Relaxed structures from a DFT study of the reaction H* + H* → H2(g) (recombinative desorption) at the two atoms of one dimer (Si-H and Si-H) on H-covered Si(001)-2×1, with one Ge atom in the nearest like top site that isn't bonded to the site

They can include metastable forms and reference structures, such as a clean host or a free molecule. Learned potentials proposed many of the starting structures, and made any amorphous part.

A slab (GeH48Si111), relaxed in r2SCAN+rVV10 with the first 64 atoms held:
160
Lattice="15.3748 0 0 0 15.3748 0 0 0 22.5" pbc="T T F"
H 1.922 0.789 6
H 5.766 0.789 6
H 9.609 0.789 6
H 13.453 0.789 6
H 1.922 3.055 6
H 5.766 3.055 6
H 9.609 3.055 6
H 13.453 3.055 6
H 1.922 4.633 6
H 5.766 4.633 6
H 9.609 4.633 6
H 13.453 4.633 6
H 1.922 6.899 6
H 5.766 6.899 6
H 9.609 6.899 6
H 13.453 6.899 6
H 1.922 8.476 6
H 5.766 8.476 6
H 9.609 8.476 6
H 13.453 8.476 6
H 1.922 10.742 6
H 5.766 10.742 6
H 9.609 10.742 6
H 13.453 10.742 6
H 1.922 12.32 6
H 5.766 12.32 6
H 9.609 12.32 6
H 13.453 12.32 6
H 1.922 14.586 6
H 5.766 14.586 6
H 9.609 14.586 6
H 13.453 14.586 6
Si 1.922 1.922 6.968
Si 5.766 1.922 6.968
Si 9.609 1.922 6.968
Si 13.453 1.922 6.968
Si 1.922 5.766 6.968
Si 5.766 5.766 6.968
Si 9.609 5.766 6.968
Si 13.453 5.766 6.968
Si 1.922 9.609 6.968
Si 5.766 9.609 6.968
Si 9.609 9.609 6.968
Si 13.453 9.609 6.968
Si 1.922 13.453 6.968
Si 5.766 13.453 6.968
Si 9.609 13.453 6.968
Si 13.453 13.453 6.968
Si 0 1.922 8.327
Si 3.844 1.922 8.327
Si 7.687 1.922 8.327
Si 11.531 1.922 8.327
Si 0 5.766 8.327
Si 3.844 5.766 8.327
Si 7.687 5.766 8.327
Si 11.531 5.766 8.327
Si 0 9.609 8.327
Si 3.844 9.609 8.327
Si 7.687 9.609 8.327
Si 11.531 9.609 8.327
Si 0 13.453 8.327
Si 3.844 13.453 8.327
Si 7.687 13.453 8.327
Si 11.531 13.453 8.327
Si 3.876 0 9.683
Si 7.655 0 9.685
Si 11.564 0 9.683
Si 15.342 0 9.683
Si 3.877 3.844 9.685
Si 7.654 3.844 9.685
Si 11.562 3.844 9.686
Si 15.341 3.844 9.684
Si 3.876 7.688 9.683
Si 7.655 7.687 9.684
Si 11.565 7.688 9.683
Si 15.342 7.688 9.683
Si 3.876 11.531 9.684
Si 7.654 11.531 9.684
Si 11.565 11.531 9.683
Si 15.342 11.531 9.684
Si 1.922 0 10.958
Si 9.611 0 10.959
Si 1.921 3.844 10.958
Si 9.607 3.844 10.962
Si 1.922 7.687 10.958
Si 9.611 7.687 10.959
Si 1.922 11.531 10.958
Si 9.61 11.531 10.956
Si 5.765 -0.001 11.125
Si 13.454 -0.001 11.124
Si 5.766 3.844 11.127
Si 13.452 3.844 11.127
Si 5.765 7.688 11.125
Si 13.454 7.688 11.124
Si 5.765 11.531 11.125
Si 13.453 11.531 11.125
Si 1.921 1.922 12.273
Si 9.608 1.921 12.278
Si 1.921 5.766 12.273
Si 9.608 5.767 12.277
Si 1.922 9.609 12.273
Si 9.61 9.61 12.273
Si 1.922 13.453 12.274
Si 9.61 13.452 12.273
Si 5.763 1.919 12.527
Si 13.453 1.92 12.526
Si 5.763 5.768 12.527
Si 13.453 5.768 12.526
Si 5.765 9.61 12.527
Si 13.453 9.609 12.527
Si 5.765 13.452 12.527
Si 13.453 13.453 12.527
Si 0.108 1.921 13.767
Si 3.733 1.921 13.768
Si 7.793 1.9 13.765
Si 11.424 1.919 13.769
Si 0.108 5.766 13.767
Si 3.733 5.766 13.767
Si 7.793 5.787 13.764
Si 11.424 5.768 13.769
Si 0.109 9.609 13.767
Si 3.734 9.609 13.767
Si 7.796 9.615 13.765
Si 11.422 9.61 13.767
Si 7.796 13.448 13.765
Si 0.109 13.453 13.767
Si 3.734 13.453 13.767
Si 11.422 13.452 13.767
Si 0.717 0 14.987
Si 3.125 0 14.987
Si 0.716 3.844 14.986
Si 3.125 3.844 14.987
Ge 8.401 3.844 15.023
Si 10.847 3.844 14.993
Si 0.717 7.687 14.986
Si 3.125 7.688 14.987
Si 8.404 7.699 14.988
Si 10.812 7.69 14.989
Si 0.717 11.531 14.987
Si 3.126 11.531 14.987
Si 8.406 11.531 14.986
Si 10.814 11.531 14.987
Si 8.404 15.363 14.988
Si 10.812 15.372 14.989
H 0.181 0 16.38
H 3.661 0 16.381
H 0.18 3.844 16.379
H 3.66 3.844 16.38
H 11.392 3.844 16.383
H 0.181 7.687 16.38
H 3.661 7.688 16.38
H 7.866 7.696 16.381
H 11.348 7.691 16.382
H 0.182 11.53 16.38
H 3.662 11.531 16.38
H 7.869 11.531 16.379
H 11.349 11.531 16.38
H 7.866 15.364 16.381
H 11.348 15.371 16.382
H 7.849 3.844 16.456

A slab (GeH46Si111), relaxed in r2SCAN+rVV10 with the first 64 atoms held:
158
Lattice="15.3748 0 0 0 15.3748 0 0 0 22.5" pbc="T T F"
H 1.922 0.789 6
H 5.766 0.789 6
H 9.609 0.789 6
H 13.453 0.789 6
H 1.922 3.055 6
H 5.766 3.055 6
H 9.609 3.055 6
H 13.453 3.055 6
H 1.922 4.633 6
H 5.766 4.633 6
H 9.609 4.633 6
H 13.453 4.633 6
H 1.922 6.899 6
H 5.766 6.899 6
H 9.609 6.899 6
H 13.453 6.899 6
H 1.922 8.476 6
H 5.766 8.476 6
H 9.609 8.476 6
H 13.453 8.476 6
H 1.922 10.742 6
H 5.766 10.742 6
H 9.609 10.742 6
H 13.453 10.742 6
H 1.922 12.32 6
H 5.766 12.32 6
H 9.609 12.32 6
H 13.453 12.32 6
H 1.922 14.586 6
H 5.766 14.586 6
H 9.609 14.586 6
H 13.453 14.586 6
Si 1.922 1.922 6.968
Si 5.766 1.922 6.968
Si 9.609 1.922 6.968
Si 13.453 1.922 6.968
Si 1.922 5.766 6.968
Si 5.766 5.766 6.968
Si 9.609 5.766 6.968
Si 13.453 5.766 6.968
Si 1.922 9.609 6.968
Si 5.766 9.609 6.968
Si 9.609 9.609 6.968
Si 13.453 9.609 6.968
Si 1.922 13.453 6.968
Si 5.766 13.453 6.968
Si 9.609 13.453 6.968
Si 13.453 13.453 6.968
Si 0 1.922 8.327
Si 3.844 1.922 8.327
Si 7.687 1.922 8.327
Si 11.531 1.922 8.327
Si 0 5.766 8.327
Si 3.844 5.766 8.327
Si 7.687 5.766 8.327
Si 11.531 5.766 8.327
Si 0 9.609 8.327
Si 3.844 9.609 8.327
Si 7.687 9.609 8.327
Si 11.531 9.609 8.327
Si 0 13.453 8.327
Si 3.844 13.453 8.327
Si 7.687 13.453 8.327
Si 11.531 13.453 8.327
Si 3.878 0 9.685
Si 7.657 0 9.685
Si 11.566 0 9.683
Si 15.345 0 9.682
Si 3.873 3.843 9.685
Si 7.648 3.841 9.678
Si 11.564 3.843 9.684
Si 15.337 3.845 9.687
Si 3.877 7.688 9.685
Si 7.665 7.687 9.689
Si 11.569 7.688 9.687
Si 15.341 7.688 9.685
Si 3.872 11.531 9.684
Si 7.647 11.533 9.677
Si 11.565 11.531 9.682
Si 15.337 11.53 9.687
Si 9.6 3.832 10.945
Si 9.602 11.542 10.939
Si 1.923 0 10.958
Si 9.613 0 10.96
Si 1.919 3.844 10.959
Si 1.922 7.687 10.959
Si 9.62 7.687 10.972
Si 1.919 11.53 10.959
Si 5.769 -0.001 11.127
Si 13.457 -0.001 11.121
Si 5.764 3.84 11.125
Si 13.448 3.85 11.134
Si 5.772 7.688 11.123
Si 13.457 7.688 11.133
Si 5.763 11.535 11.123
Si 13.449 11.525 11.134
Si 1.922 1.922 12.274
Si 9.612 1.921 12.274
Si 9.639 5.748 12.273
Si 1.92 5.766 12.275
Si 1.921 9.609 12.275
Si 9.641 9.628 12.27
Si 1.923 13.453 12.274
Si 9.614 13.451 12.269
Si 5.766 1.921 12.531
Si 13.456 1.919 12.523
Si 5.758 5.767 12.522
Si 13.443 5.772 12.543
Si 5.759 9.611 12.522
Si 13.443 9.604 12.545
Si 5.768 13.451 12.531
Si 13.456 13.454 12.523
Si 0.11 1.922 13.767
Si 3.734 1.921 13.768
Si 7.8 1.901 13.765
Si 11.43 1.92 13.764
Si 7.789 5.735 13.761
Si 0.108 5.768 13.77
Si 3.732 5.765 13.77
Si 11.418 5.813 13.802
Si 0.109 9.607 13.77
Si 3.733 9.61 13.77
Si 11.416 9.566 13.802
Si 7.79 9.666 13.762
Si 7.804 13.448 13.766
Si 0.111 13.452 13.767
Si 3.735 13.453 13.768
Si 11.428 13.451 13.761
Si 8.758 7.7 14.534
Si 0.718 0 14.987
Si 3.126 0 14.988
Si 0.716 3.844 14.987
Si 3.125 3.842 14.988
Ge 8.445 3.823 15.042
Si 10.887 3.851 14.993
Si 0.72 7.687 14.992
Si 3.129 7.688 14.99
Si 0.717 11.53 14.988
Si 3.125 11.533 14.989
Si 10.852 11.525 14.987
Si 8.447 11.551 15.003
Si 8.413 15.363 14.987
Si 10.821 15.372 14.982
Si 10.96 7.69 15.193
H 0.183 -0.001 16.38
H 3.663 0 16.381
H 0.183 3.841 16.381
H 3.662 3.844 16.382
H 11.415 3.827 16.388
H 0.189 7.687 16.386
H 3.67 7.688 16.381
H 0.184 11.533 16.382
H 3.663 11.532 16.382
H 7.891 11.531 16.387
H 11.372 11.55 16.387
H 7.875 15.365 16.38
H 11.357 15.37 16.375
H 7.868 3.85 16.464

A slab (GeH46Si111), relaxed in r2SCAN+rVV10 with the first 64 atoms held:
158
Lattice="15.3748 0 0 0 15.3748 0 0 0 22.5" pbc="T T F"
H 1.922 0.789 6
H 5.766 0.789 6
H 9.609 0.789 6
H 13.453 0.789 6
H 1.922 3.055 6
H 5.766 3.055 6
H 9.609 3.055 6
H 13.453 3.055 6
H 1.922 4.633 6
H 5.766 4.633 6
H 9.609 4.633 6
H 13.453 4.633 6
H 1.922 6.899 6
H 5.766 6.899 6
H 9.609 6.899 6
H 13.453 6.899 6
H 1.922 8.476 6
H 5.766 8.476 6
H 9.609 8.476 6
H 13.453 8.476 6
H 1.922 10.742 6
H 5.766 10.742 6
H 9.609 10.742 6
H 13.453 10.742 6
H 1.922 12.32 6
H 5.766 12.32 6
H 9.609 12.32 6
H 13.453 12.32 6
H 1.922 14.586 6
H 5.766 14.586 6
H 9.609 14.586 6
H 13.453 14.586 6
Si 1.922 1.922 6.968
Si 5.766 1.922 6.968
Si 9.609 1.922 6.968
Si 13.453 1.922 6.968
Si 1.922 5.766 6.968
Si 5.766 5.766 6.968
Si 9.609 5.766 6.968
Si 13.453 5.766 6.968
Si 1.922 9.609 6.968
Si 5.766 9.609 6.968
Si 9.609 9.609 6.968
Si 13.453 9.609 6.968
Si 1.922 13.453 6.968
Si 5.766 13.453 6.968
Si 9.609 13.453 6.968
Si 13.453 13.453 6.968
Si 0 1.922 8.327
Si 3.844 1.922 8.327
Si 7.687 1.922 8.327
Si 11.531 1.922 8.327
Si 0 5.766 8.327
Si 3.844 5.766 8.327
Si 7.687 5.766 8.327
Si 11.531 5.766 8.327
Si 0 9.609 8.327
Si 3.844 9.609 8.327
Si 7.687 9.609 8.327
Si 11.531 9.609 8.327
Si 0 13.453 8.327
Si 3.844 13.453 8.327
Si 7.687 13.453 8.327
Si 11.531 13.453 8.327
Si 3.874 0 9.682
Si 7.654 0 9.684
Si 11.562 0 9.684
Si 15.34 0 9.685
Si 3.882 3.845 9.688
Si 7.653 3.844 9.683
Si 11.569 3.841 9.679
Si 15.345 3.844 9.684
Si 3.877 7.688 9.685
Si 7.65 7.687 9.688
Si 11.555 7.688 9.688
Si 15.342 7.688 9.685
Si 3.881 11.529 9.686
Si 7.653 11.531 9.682
Si 11.571 11.533 9.676
Si 15.346 11.531 9.684
Si 9.615 3.832 10.945
Si 9.617 11.542 10.939
Si 1.92 0 10.958
Si 9.609 0 10.959
Si 1.924 3.844 10.959
Si 1.921 7.688 10.959
Si 9.602 7.687 10.971
Si 1.925 11.531 10.959
Si 5.761 -0.001 11.121
Si 13.45 -0.001 11.127
Si 13.454 3.84 11.124
Si 5.771 3.85 11.136
Si 5.761 7.689 11.133
Si 13.447 7.688 11.122
Si 5.769 11.525 11.133
Si 13.455 11.535 11.123
Si 1.92 1.922 12.274
Si 9.604 1.921 12.274
Si 9.577 5.749 12.274
Si 1.922 5.766 12.275
Si 1.923 9.609 12.275
Si 9.578 9.628 12.268
Si 1.92 13.453 12.274
Si 9.606 13.452 12.269
Si 5.76 1.918 12.523
Si 13.45 1.921 12.531
Si 5.773 5.773 12.545
Si 13.459 5.766 12.521
Si 5.774 9.605 12.544
Si 13.459 9.61 12.522
Si 5.761 13.453 12.523
Si 13.45 13.452 12.531
Si 0.107 1.921 13.768
Si 3.732 1.922 13.767
Si 7.787 1.901 13.759
Si 11.416 1.919 13.77
Si 11.43 5.716 13.765
Si 0.11 5.765 13.77
Si 3.733 5.769 13.771
Si 7.8 5.834 13.799
Si 0.11 9.611 13.77
Si 3.734 9.607 13.771
Si 7.803 9.57 13.799
Si 11.427 9.661 13.762
Si 7.791 13.446 13.759
Si 0.108 13.453 13.768
Si 3.733 13.452 13.767
Si 11.414 13.452 13.767
Si 10.46 7.689 14.532
Si 0.716 0 14.988
Si 3.125 0 14.987
Si 0.717 3.842 14.988
Si 3.125 3.844 14.987
Si 10.804 3.823 15.01
Ge 8.36 3.851 15.021
Si 0.712 7.688 14.989
Si 3.119 7.688 14.992
Si 0.718 11.533 14.989
Si 3.126 11.53 14.988
Si 8.368 11.525 14.986
Si 10.773 11.55 15.002
Si 8.395 15.362 14.981
Si 10.802 15.372 14.988
Si 8.258 7.699 15.191
H 0.18 -0.001 16.381
H 3.659 0 16.381
H 0.179 3.843 16.381
H 3.658 3.842 16.382
H 11.369 3.846 16.39
H 0.17 7.687 16.381
H 3.651 7.688 16.387
H 0.18 11.531 16.382
H 3.659 11.533 16.382
H 7.846 11.548 16.385
H 11.328 11.529 16.387
H 7.857 15.364 16.374
H 11.339 15.37 16.381
H 7.829 3.825 16.462
